Relaxed crystal structures

Re2Se3S (P-1), relaxed in r2SCAN+rVV10:
{"group": "P-1", "cell": {"a": 6.832, "b": 6.691, "c": 6.614, "alpha": 121.21, "beta": 87.86, "gamma": 107.08}, "sites": [["Re", "2i", 0.5028, 0.513, 0.2984], ["Re", "2i", 0.4923, 0.0606, 0.2461], ["Se", "2i", 0.2116, 0.2425, 0.3645], ["Se", "2i", 0.2739, 0.7701, 0.3836], ["Se", "2i", 0.7627, 0.2848, 0.1195], ["S", "2i", 0.6726, 0.7517, 0.1155]]}

SrPb2Se3 (P-3m1), relaxed in r2SCAN+rVV10:
{"group": "P-3m1", "cell": {"a": 4.372, "c": 10.718}, "sites": [["Sr", "1a", 0, 0, 0], ["Pb", "2d", "1/3", "2/3", 0.6647], ["Se", "2d", "1/3", "2/3", 0.1677], ["Se", "1b", 0, 0, 0.5]]}

Re2Se3S (Imm2), relaxed in r2SCAN+rVV10:
{"group": "Imm2", "cell": {"a": 6.888, "b": 6.915, "c": 9.72}, "sites": [["Re", "4c", 0.2066, 0, 0.0997], ["Re", "4d", 0, 0.2035, 0.8947], ["S", "4c", 0.2646, 0, 0.8656], ["Se", "4d", 0, 0.2783, 0.1398], ["Se", "4c", 0.2616, 0, 0.3672], ["Se", "4d", 0, 0.2593, 0.6259]]}

ReSeS (F-43m), no spin, relaxed in r2SCAN+rVV10:
{"group": "F-43m", "cell": {"a": 9.647}, "sites": [["Re", "16e", 0.102, 0.102, 0.102], ["Se", "16e", 0.3714, 0.3714, 0.3714], ["S", "16e", 0.8659, 0.8659, 0.8659]]}

Mo2Se3S (P3m1), relaxed in r2SCAN+rVV10:
{"group": "P3m1", "cell": {"a": 3.271, "c": 12.925}, "sites": [["Mo", "1b", "1/3", "2/3", 0.25], ["Mo", "1c", "2/3", "1/3", 0.7598], ["Se", "1c", "2/3", "1/3", 0.1208], ["Se", "1c", "2/3", "1/3", 0.3791], ["Se", "1b", "1/3", "2/3", 0.6298], ["S", "1b", "1/3", "2/3", 0.8768]]}

Mo2Se3S (P-6m2), relaxed in r2SCAN+rVV10:
{"group": "P-6m2", "cell": {"a": 6.536, "c": 7.118}, "sites": [["Mo", "3j", 0.1634, 0.8366, 0], ["Mo", "1e", "2/3", "1/3", 0], ["S", "2g", 0, 0, 0.2163], ["Se", "6n", 0.4997, 0.5003, 0.2338]]}
